Relaxed structures from a DFT study of O on an outer site of N in free-standing monolayer MoSi2N4

They can include metastable forms and reference structures, such as a clean host or a free molecule. Learned potentials proposed many of the starting structures, and made any amorphous part.

A slab (Mo36N143OSi72, charge -2, net moment 1 μB), relaxed in r2SCAN+rVV10:
252
Lattice="17.3378 0 0 -8.6689 15.015 0 0 0 23" pbc="T T F"
N 1.44 0.832 7.506
N 4.341 0.832 7.51
N 7.226 0.834 7.528
N 10.115 0.835 7.528
N 13.003 0.834 7.527
N 15.891 0.834 7.524
N 0.001 3.339 7.531
N 2.89 3.344 7.511
N 5.781 3.338 7.53
N 8.671 3.338 7.529
N 11.561 3.339 7.53
N 14.45 3.339 7.533
N -1.444 5.84 7.537
N 1.445 5.841 7.533
N 4.336 5.842 7.53
N 7.226 5.841 7.53
N 10.116 5.841 7.531
N 13.005 5.841 7.534
N -2.889 8.342 7.536
N -0.001 8.341 7.536
N 2.889 8.342 7.531
N 5.78 8.343 7.529
N 8.671 8.343 7.531
N 11.56 8.343 7.534
N -4.334 10.845 7.536
N -1.446 10.844 7.535
N 1.443 10.843 7.531
N 4.333 10.843 7.528
N 7.224 10.844 7.528
N 10.116 10.845 7.533
N -5.778 13.347 7.531
N -2.888 13.346 7.532
N 0 13.346 7.53
N 2.888 13.346 7.528
N 5.776 13.345 7.525
N 8.667 13.345 7.524
Si 0.002 1.667 8.037
Si 2.89 1.669 8.004
Si 5.779 1.668 8.043
Si 8.668 1.669 8.04
Si 11.559 1.669 8.039
Si 14.449 1.668 8.038
Si -1.441 4.17 8.046
Si 1.448 4.17 8.045
Si 4.334 4.171 8.043
Si 7.224 4.171 8.041
Si 10.115 4.172 8.041
Si 13.006 4.172 8.043
Si -2.888 6.674 8.047
Si 0.002 6.672 8.048
Si 2.89 6.672 8.044
Si 5.779 6.673 8.041
Si 8.67 6.674 8.042
Si 11.561 6.675 8.044
Si -4.333 9.178 8.047
Si -1.445 9.176 8.047
Si 1.445 9.175 8.044
Si 4.334 9.175 8.041
Si 7.224 9.176 8.04
Si 10.115 9.178 8.044
Si -5.778 11.682 8.046
Si -2.89 11.681 8.047
Si -0.001 11.679 8.043
Si 2.888 11.678 8.04
Si 5.778 11.678 8.037
Si 8.669 11.68 8.039
Si -7.224 14.183 8.037
Si -4.333 14.184 8.044
Si -1.445 14.182 8.042
Si 1.444 14.181 8.04
Si 4.333 14.18 8.037
Si 7.223 14.181 8.034
N 2.891 1.669 9.72
N 0.001 1.663 9.761
N 5.776 1.667 9.766
N 8.667 1.669 9.767
N 11.56 1.67 9.767
N 14.447 1.67 9.766
N -1.438 4.171 9.774
N 1.451 4.171 9.77
N 4.33 4.169 9.767
N 7.227 4.173 9.768
N 10.116 4.175 9.769
N 13.007 4.172 9.771
N -2.887 6.675 9.775
N 0.003 6.667 9.776
N 2.892 6.672 9.771
N 5.779 6.673 9.768
N 8.672 6.673 9.77
N 11.564 6.676 9.772
N -4.334 9.178 9.775
N -1.443 9.176 9.775
N 1.443 9.176 9.772
N 4.333 9.173 9.769
N 7.226 9.176 9.768
N 10.117 9.18 9.772
N -5.776 11.684 9.774
N -2.893 11.685 9.775
N -0.002 11.677 9.771
N 2.889 11.678 9.768
N 5.776 11.678 9.766
N 8.669 11.677 9.766
N -7.228 14.185 9.761
N -4.332 14.187 9.769
N -1.445 14.183 9.77
N 1.442 14.182 9.768
N 4.331 14.178 9.765
N 7.22 14.178 9.761
Mo 2.889 0.036 11
Mo 5.776 0.005 11.015
Mo 8.666 0.002 11.012
Mo 11.557 0.001 11.01
Mo 14.446 0 11.007
Mo 17.335 -0.001 10.999
Mo -1.441 2.5 11.01
Mo 1.475 2.484 11
Mo 4.304 2.485 11.003
Mo 7.22 2.505 11.011
Mo 10.113 2.504 11.01
Mo 13.005 2.503 11.011
Mo -2.883 5.004 11.018
Mo 0.01 4.996 11.022
Mo 2.892 5 11.016
Mo 5.779 5.001 11.012
Mo 8.67 5.006 11.013
Mo 11.562 5.007 11.014
Mo -4.331 7.51 11.018
Mo -1.441 7.505 11.018
Mo 1.447 7.504 11.016
Mo 4.335 7.505 11.013
Mo 7.225 7.507 11.011
Mo 10.117 7.51 11.015
Mo -5.777 10.017 11.019
Mo -2.889 10.015 11.018
Mo 0 10.01 11.016
Mo 2.889 10.009 11.014
Mo 5.779 10.009 11.011
Mo 8.67 10.011 11.011
Mo -7.224 12.518 11.011
Mo -4.338 12.526 11.022
Mo -1.447 12.517 11.016
Mo 1.443 12.513 11.013
Mo 4.332 12.512 11.01
Mo 7.223 12.511 11.008
N 0.015 1.653 12.247
N 2.884 1.665 12.176
N -7.23 14.203 12.247
N 7.221 14.179 12.247
N 5.765 1.669 12.256
N 8.67 1.671 12.252
N 11.56 1.67 12.254
N 14.444 1.668 12.252
N 1.468 4.148 12.274
N -1.433 4.162 12.262
N 4.326 4.157 12.257
N 7.226 4.172 12.256
N 10.115 4.173 12.255
N 13.006 4.168 12.258
N -2.886 6.674 12.262
N 0.004 6.668 12.26
N 2.893 6.672 12.257
N 5.782 6.674 12.253
N 8.671 6.674 12.256
N 11.563 6.676 12.259
N -4.333 9.179 12.262
N -1.442 9.177 12.26
N 1.444 9.176 12.259
N 4.334 9.173 12.256
N 7.226 9.176 12.254
N 10.114 9.181 12.258
N -5.781 11.692 12.262
N -2.892 11.686 12.259
N -0.001 11.678 12.258
N 2.89 11.678 12.256
N 5.776 11.678 12.253
N 8.666 11.676 12.252
N -4.343 14.213 12.273
N -1.444 14.184 12.257
N 1.442 14.184 12.255
N 4.331 14.179 12.253
Si -0.02 1.652 13.951
Si 5.76 1.675 13.978
Si 8.665 1.671 13.981
Si 11.554 1.669 13.983
Si 14.438 1.665 13.98
Si 1.493 4.119 14.006
Si -1.426 4.155 13.992
Si 4.33 4.151 13.978
Si 7.225 4.172 13.986
Si 10.116 4.173 13.985
Si 13.009 4.17 13.987
Si -2.882 6.67 13.991
Si 0.012 6.659 13.988
Si 2.892 6.658 13.989
Si 5.779 6.67 13.982
Si 8.672 6.675 13.985
Si 11.563 6.676 13.988
Si -4.334 9.185 13.991
Si -1.444 9.177 13.99
Si 1.443 9.17 13.988
Si 4.331 9.169 13.986
Si 7.222 9.172 13.983
Si 10.116 9.182 13.987
Si -5.783 11.703 13.992
Si -2.897 11.697 13.988
Si -0.006 11.681 13.988
Si 2.884 11.676 13.985
Si 5.773 11.673 13.982
Si 8.661 11.672 13.979
Si -7.248 14.173 13.951
Si -4.355 14.249 14.005
Si -1.457 14.191 13.989
Si 1.437 14.182 13.985
Si 4.326 14.179 13.982
Si 7.211 14.174 13.976
O 1.264 0.73 14.503
N 7.228 0.844 14.483
N 10.112 0.836 14.492
N 12.995 0.832 14.492
N 15.874 0.828 14.481
N 0.021 3.298 14.5
N 5.788 3.341 14.495
N 8.675 3.34 14.492
N 11.562 3.337 14.493
N 14.453 3.332 14.494
N -1.438 5.827 14.498
N 1.449 5.819 14.49
N 4.344 5.838 14.483
N 7.23 5.842 14.492
N 10.118 5.842 14.495
N 13.007 5.839 14.498
N -2.89 8.342 14.499
N -0.001 8.335 14.496
N 2.888 8.335 14.495
N 5.78 8.341 14.493
N 8.671 8.344 14.494
N 11.56 8.346 14.498
N -1.452 10.848 14.496
N 1.44 10.842 14.495
N 4.329 10.84 14.493
N 7.217 10.839 14.492
N -4.341 10.857 14.498
N 10.112 10.852 14.494
N -0.007 13.349 14.495
N 2.882 13.345 14.493
N 5.769 13.341 14.49
N 8.654 13.335 14.481
N -5.802 13.385 14.499
N -2.905 13.361 14.489
N 4.377 0.857 14.606
N 2.93 3.362 14.606
Si 3.101 1.791 15.494

A slab (Mo36N143OSi72, charge -2, net moment 1 μB), relaxed in r2SCAN+rVV10:
252
Lattice="17.3378 0 0 -8.6689 15.015 0 0 0 23" pbc="T T F"
N 1.441 0.837 7.793
N 4.336 0.834 7.775
N 7.229 0.832 7.768
N 10.118 0.833 7.772
N 13.009 0.836 7.785
N 15.897 0.837 7.802
N -0.001 3.334 7.801
N 2.889 3.341 7.775
N 5.781 3.339 7.771
N 8.671 3.339 7.77
N 11.56 3.34 7.774
N 14.45 3.339 7.788
N -1.446 5.837 7.794
N 1.444 5.837 7.791
N 4.335 5.845 7.777
N 7.225 5.846 7.776
N 10.114 5.847 7.776
N 13.003 5.845 7.781
N -2.891 8.345 7.79
N -0.001 8.339 7.79
N 2.89 8.342 7.787
N 5.782 8.348 7.785
N 8.671 8.351 7.786
N 11.558 8.35 7.786
N -1.445 10.844 7.789
N 1.447 10.843 7.787
N 4.338 10.846 7.788
N -4.337 10.85 7.795
N 7.228 10.851 7.793
N 10.115 10.853 7.796
N -2.888 13.346 7.782
N 0.003 13.344 7.781
N 2.894 13.346 7.783
N -5.781 13.352 7.796
N 5.784 13.35 7.794
N 8.669 13.352 7.797
Si 0.001 1.668 8.323
Si 2.891 1.671 8.286
Si 5.783 1.668 8.28
Si 8.672 1.669 8.279
Si 11.561 1.67 8.284
Si 14.451 1.671 8.303
Si -1.444 4.169 8.308
Si 1.446 4.168 8.303
Si 4.335 4.174 8.283
Si 7.225 4.175 8.282
Si 10.114 4.176 8.282
Si 13.004 4.175 8.289
Si -2.89 6.676 8.299
Si 0 6.671 8.303
Si 2.89 6.673 8.297
Si 5.78 6.678 8.291
Si 8.669 6.681 8.29
Si 11.558 6.681 8.291
Si -4.336 9.182 8.302
Si -1.445 9.176 8.301
Si 1.445 9.174 8.299
Si 4.336 9.178 8.298
Si 7.226 9.183 8.3
Si 10.114 9.185 8.302
Si -5.78 11.686 8.313
Si -2.889 11.681 8.302
Si 0.001 11.677 8.297
Si 2.892 11.678 8.297
Si 5.782 11.682 8.304
Si 8.671 11.686 8.311
Si -7.225 14.186 8.312
Si -4.332 14.183 8.298
Si -1.442 14.18 8.29
Si 1.448 14.18 8.289
Si 4.338 14.182 8.298
Si 7.227 14.184 8.314
N 2.894 1.676 10.007
N 5.794 1.666 10.004
N 8.675 1.668 10.005
N 11.56 1.671 10.01
N 14.453 1.675 10.03
N -1.443 4.162 10.037
N 1.441 4.162 10.031
N 4.336 4.178 10.009
N 7.228 4.18 10.008
N 10.112 4.182 10.008
N 13.002 4.178 10.016
N -2.891 6.677 10.026
N -0.001 6.664 10.03
N 2.889 6.668 10.025
N 5.776 6.679 10.019
N 8.667 6.684 10.017
N 11.558 6.686 10.018
N -4.337 9.183 10.029
N -1.443 9.174 10.028
N 1.443 9.172 10.026
N 4.333 9.173 10.025
N 7.225 9.184 10.027
N 10.113 9.19 10.029
N -5.781 11.692 10.041
N -2.891 11.68 10.029
N 0.001 11.673 10.024
N 2.892 11.677 10.025
N 5.779 11.682 10.03
N 8.673 11.69 10.038
N -7.232 14.189 10.038
N -4.324 14.175 10.023
N -1.439 14.179 10.017
N 1.446 14.18 10.017
N 4.335 14.18 10.024
N 7.229 14.188 10.041
N 0.001 1.664 10.055
Mo 4.352 2.507 11.235
Mo 7.234 2.508 11.247
Mo 10.114 2.51 11.248
Mo 0.006 0.003 11.303
Mo 2.898 0.006 11.251
Mo 5.787 0.001 11.263
Mo 8.673 0.002 11.257
Mo 11.558 0.002 11.261
Mo 14.445 0.004 11.272
Mo -1.442 2.498 11.296
Mo 1.455 2.495 11.283
Mo 12.996 2.511 11.254
Mo 0 4.996 11.276
Mo 2.889 4.996 11.269
Mo 5.78 5.007 11.258
Mo 8.668 5.014 11.253
Mo 11.555 5.015 11.256
Mo 14.445 5.007 11.268
Mo -4.337 7.514 11.267
Mo -1.444 7.504 11.271
Mo 1.445 7.5 11.27
Mo 4.332 7.504 11.267
Mo 7.221 7.513 11.265
Mo 10.111 7.518 11.265
Mo -5.781 10.023 11.279
Mo -2.889 10.011 11.272
Mo 0.001 10.006 11.269
Mo 2.889 10.007 11.269
Mo 5.777 10.012 11.271
Mo 8.669 10.021 11.274
Mo -7.224 12.534 11.294
Mo -4.333 12.519 11.28
Mo -1.442 12.512 11.267
Mo 1.446 12.511 11.265
Mo 4.334 12.513 11.27
Mo 7.225 12.518 11.28
N 2.946 1.676 12.452
N 5.804 1.679 12.492
N 8.679 1.675 12.49
N 11.55 1.678 12.494
N 14.412 1.681 12.5
N -1.452 4.174 12.52
N 1.442 4.156 12.519
N 4.338 4.157 12.5
N 7.231 4.176 12.494
N 10.109 4.181 12.494
N 12.991 4.178 12.501
N -2.895 6.676 12.511
N 0 6.663 12.516
N 2.89 6.663 12.51
N 5.775 6.67 12.508
N 8.666 6.678 12.504
N 11.555 6.682 12.505
N -4.335 9.177 12.514
N -1.441 9.172 12.514
N 1.444 9.17 12.512
N 4.331 9.169 12.511
N 7.222 9.179 12.513
N 10.11 9.184 12.515
N -5.776 11.694 12.534
N -2.885 11.678 12.514
N 0.003 11.673 12.51
N 2.889 11.676 12.511
N 5.773 11.678 12.515
N 8.668 11.681 12.519
N -7.21 14.229 12.543
N -4.331 14.189 12.521
N -1.435 14.184 12.505
N 1.444 14.184 12.504
N 4.328 14.182 12.511
N 7.213 14.185 12.523
N 0.023 1.646 12.599
Si 2.973 1.449 14.174
Si 5.85 1.671 14.227
Si 8.687 1.671 14.219
Si 11.53 1.673 14.223
Si 14.356 1.676 14.224
Si 4.311 4.105 14.236
Si -1.472 4.174 14.25
Si 7.225 4.177 14.224
Si 10.105 4.183 14.223
Si 12.98 4.185 14.23
Si 0.004 6.645 14.247
Si 2.884 6.635 14.242
Si -2.898 6.679 14.24
Si 5.767 6.655 14.239
Si 8.663 6.684 14.234
Si 11.549 6.688 14.235
Si -4.338 9.187 14.244
Si -1.441 9.165 14.244
Si 1.446 9.156 14.242
Si 4.33 9.159 14.242
Si 7.222 9.186 14.245
Si 10.108 9.196 14.246
Si -2.886 11.676 14.247
Si 0.003 11.666 14.241
Si 2.889 11.666 14.241
Si 5.779 11.674 14.248
Si -1.435 14.174 14.237
Si 1.445 14.173 14.235
Si 4.326 14.174 14.243
Si -0.159 1.659 14.348
Si 1.446 4.09 14.253
Si -5.788 11.71 14.276
Si 8.682 11.734 14.256
Si -4.334 14.189 14.27
Si 7.23 14.175 14.268
Si -7.098 14.444 14.327
N 7.278 0.828 14.734
N 10.11 0.829 14.737
N 12.94 0.83 14.742
N 15.722 0.829 14.743
N 2.88 3.212 14.716
N 5.799 3.336 14.733
N 8.671 3.341 14.728
N 11.54 3.343 14.733
N 14.409 3.346 14.74
N 1.444 5.788 14.747
N 4.326 5.795 14.74
N 7.224 5.841 14.74
N 10.107 5.848 14.738
N 12.99 5.85 14.743
N -2.894 8.343 14.75
N 2.888 8.313 14.746
N 5.776 8.329 14.746
N 8.666 8.347 14.747
N 11.553 8.351 14.748
N -1.438 10.831 14.749
N 1.446 10.826 14.748
N 4.331 10.828 14.748
N 7.229 10.852 14.748
N -2.869 13.335 14.744
N 0.008 13.334 14.744
N 2.882 13.334 14.746
N 8.699 13.384 14.727
N 4.494 0.826 14.779
N -0.047 3.339 14.78
N -1.46 5.841 14.753
N 0.003 8.32 14.75
N -4.332 10.846 14.753
N 10.11 10.853 14.758
N -5.758 13.347 14.822
N 5.763 13.336 14.753
O 0.825 0.722 15.232

A slab (Mo36N143OSi72, net moment 1 μB), relaxed in HSE06:
252
Lattice="17.2989 0 0 -8.6494 14.9813 0 0 0 23" pbc="T T F"
N 1.437 0.832 7.998
N 4.323 0.831 8.003
N 7.205 0.83 8.008
N 10.087 0.831 8.006
N 12.97 0.831 8.004
N 15.853 0.832 8.002
N -0.004 3.329 8.002
N 2.88 3.331 7.998
N 5.763 3.327 8.008
N 8.645 3.328 8.007
N 11.528 3.329 8.004
N 14.412 3.329 8.002
N -1.445 5.826 8.004
N 1.439 5.826 8.004
N 4.323 5.825 8.008
N 7.204 5.825 8.009
N 10.087 5.826 8.005
N 12.97 5.826 8.003
N -2.886 8.323 8.006
N -0.002 8.322 8.006
N 2.881 8.322 8.007
N 5.764 8.321 8.01
N 8.647 8.323 8.009
N 11.529 8.324 8.007
N -4.327 10.82 8.008
N -1.444 10.819 8.007
N 1.439 10.818 8.007
N 4.323 10.818 8.008
N 7.205 10.818 8.008
N 10.089 10.82 8.008
N -5.768 13.315 8.002
N -2.883 13.314 8.003
N -0.002 13.315 8.007
N 2.88 13.315 8.006
N 5.762 13.315 8.004
N 8.645 13.314 7.998
Si -0.004 1.664 8.497
Si 2.88 1.665 8.492
Si 5.763 1.663 8.506
Si 8.646 1.663 8.504
Si 11.528 1.664 8.501
Si 14.412 1.664 8.499
Si -1.446 4.161 8.499
Si 1.439 4.161 8.498
Si 4.322 4.16 8.503
Si 7.204 4.16 8.506
Si 10.086 4.161 8.502
Si 12.97 4.162 8.499
Si -2.887 6.659 8.501
Si -0.003 6.658 8.502
Si 2.881 6.657 8.504
Si 5.764 6.657 8.507
Si 8.646 6.658 8.505
Si 11.528 6.659 8.502
Si -4.328 9.155 8.504
Si -1.444 9.155 8.504
Si 1.439 9.154 8.504
Si 4.323 9.154 8.505
Si 7.205 9.154 8.507
Si 10.088 9.155 8.506
Si -5.768 11.652 8.505
Si -2.885 11.651 8.505
Si -0.002 11.651 8.505
Si 2.881 11.651 8.504
Si 5.764 11.651 8.504
Si 8.647 11.652 8.503
Si -7.212 14.147 8.492
Si -4.325 14.147 8.499
Si -1.444 14.147 8.505
Si 1.439 14.148 8.504
Si 4.321 14.148 8.502
Si 7.205 14.148 8.498
N -0.006 1.666 10.233
N 2.881 1.671 10.225
N 5.764 1.662 10.241
N 8.645 1.664 10.238
N 11.528 1.664 10.235
N 14.412 1.666 10.234
N -1.447 4.16 10.234
N 1.438 4.16 10.233
N 4.322 4.158 10.238
N 7.203 4.16 10.24
N 10.085 4.162 10.236
N 12.969 4.162 10.233
N -2.887 6.659 10.235
N -0.003 6.657 10.236
N 2.881 6.655 10.238
N 5.763 6.656 10.241
N 8.644 6.659 10.239
N 11.527 6.659 10.236
N -4.328 9.156 10.238
N -1.443 9.154 10.238
N 1.44 9.153 10.238
N 4.323 9.154 10.24
N 7.206 9.156 10.241
N 10.088 9.157 10.24
N -5.768 11.652 10.241
N -2.885 11.651 10.239
N -0.002 11.65 10.239
N 2.882 11.651 10.238
N 5.765 11.652 10.238
N 8.649 11.653 10.238
N -7.217 14.144 10.224
N -4.318 14.143 10.232
N -1.444 14.148 10.239
N 1.44 14.147 10.238
N 4.322 14.148 10.236
N 7.205 14.149 10.233
Mo -5.768 14.98 11.438
Mo 8.647 -0.001 11.469
Mo 11.53 -0.001 11.468
Mo 14.413 0.001 11.465
Mo 17.296 -0.001 11.46
Mo 1.438 2.496 11.46
Mo 4.32 2.493 11.468
Mo 7.204 2.495 11.472
Mo 10.087 2.497 11.466
Mo 12.969 2.498 11.464
Mo 15.85 2.498 11.466
Mo -0.004 4.992 11.465
Mo 2.88 4.989 11.468
Mo 5.761 4.991 11.473
Mo 8.644 4.994 11.469
Mo 11.527 4.994 11.465
Mo 14.41 4.994 11.464
Mo -1.444 7.489 11.468
Mo 1.439 7.488 11.468
Mo 4.322 7.488 11.471
Mo 7.203 7.491 11.473
Mo 10.086 7.491 11.469
Mo 12.97 7.49 11.466
Mo -2.885 9.986 11.469
Mo -0.001 9.985 11.469
Mo 2.882 9.986 11.469
Mo 5.765 9.988 11.471
Mo 8.647 9.99 11.472
Mo 11.53 9.988 11.472
Mo -7.209 12.486 11.468
Mo -4.327 12.484 11.473
Mo -1.444 12.483 11.47
Mo 1.44 12.483 11.469
Mo 4.324 12.484 11.468
Mo 7.208 12.486 11.468
Mo -2.886 14.98 11.473
N 2.863 1.64 12.684
N 0.003 1.66 12.704
N 5.764 1.662 12.71
N 8.651 1.664 12.698
N 11.529 1.665 12.696
N 14.407 1.666 12.695
N -1.45 4.164 12.695
N 1.436 4.154 12.694
N 4.316 4.152 12.702
N 7.205 4.161 12.701
N 10.087 4.162 12.697
N 12.968 4.162 12.695
N -2.888 6.657 12.696
N -0.002 6.654 12.699
N 2.88 6.653 12.699
N 5.76 6.655 12.704
N 8.645 6.658 12.701
N 11.528 6.658 12.697
N -4.326 9.15 12.698
N -1.443 9.152 12.7
N 1.441 9.152 12.699
N 4.323 9.154 12.701
N 7.205 9.158 12.704
N 10.088 9.154 12.701
N -2.885 11.649 12.7
N 0 11.65 12.7
N -5.768 11.652 12.71
N 2.883 11.651 12.699
N 5.767 11.654 12.699
N 8.651 11.661 12.702
N -1.442 14.148 12.7
N 1.441 14.148 12.7
N 4.325 14.149 12.699
N -7.198 14.174 12.684
N -4.342 14.156 12.701
N 7.21 14.154 12.694
Si 2.91 1.543 14.404
Si -0.104 1.722 14.411
Si 8.656 1.662 14.432
Si 11.525 1.664 14.43
Si 14.386 1.67 14.428
Si 1.447 4.137 14.427
Si 4.307 4.125 14.439
Si -1.463 4.181 14.428
Si 7.205 4.163 14.436
Si 10.085 4.163 14.432
Si 12.962 4.166 14.429
Si 2.882 6.646 14.434
Si 5.758 6.649 14.439
Si -2.889 6.662 14.43
Si 0.003 6.651 14.433
Si 8.644 6.659 14.436
Si 11.526 6.659 14.431
Si -4.322 9.147 14.432
Si 1.444 9.15 14.434
Si -1.44 9.153 14.435
Si 4.326 9.152 14.435
Si 7.21 9.163 14.439
Si 10.086 9.153 14.436
Si 0.001 11.649 14.435
Si 2.887 11.649 14.434
Si -2.884 11.656 14.436
Si 5.774 11.655 14.434
Si 8.67 11.682 14.439
Si -1.447 14.144 14.436
Si 1.442 14.145 14.435
Si 4.33 14.146 14.433
Si -7.091 14.182 14.404
Si -4.362 14.168 14.445
Si 7.23 14.153 14.427
Si 5.793 1.668 14.452
Si -5.758 11.623 14.452
N 7.229 0.827 14.934
N 10.093 0.829 14.931
N 12.962 0.831 14.931
N 15.824 0.839 14.932
N 2.864 3.248 14.909
N 5.77 3.332 14.937
N 8.648 3.328 14.929
N 11.526 3.329 14.928
N 14.403 3.334 14.926
N -0.025 3.351 14.932
N -1.449 5.834 14.931
N 1.443 5.806 14.927
N 4.315 5.802 14.931
N 7.205 5.826 14.934
N 10.086 5.826 14.93
N 12.969 5.828 14.928
N -2.881 8.319 14.931
N 0.003 8.316 14.93
N 2.885 8.314 14.93
N 5.767 8.32 14.933
N 8.646 8.322 14.934
N 11.53 8.321 14.929
N -4.312 10.8 14.934
N -1.44 10.818 14.93
N 1.445 10.815 14.93
N 4.331 10.819 14.93
N 7.222 10.836 14.931
N 10.088 10.811 14.937
N -2.894 13.32 14.919
N 0.001 13.312 14.93
N 2.888 13.314 14.93
N 5.783 13.322 14.927
N 8.708 13.37 14.909
N 4.384 0.841 14.999
O 1.275 0.927 15.002
N -5.746 13.256 14.999
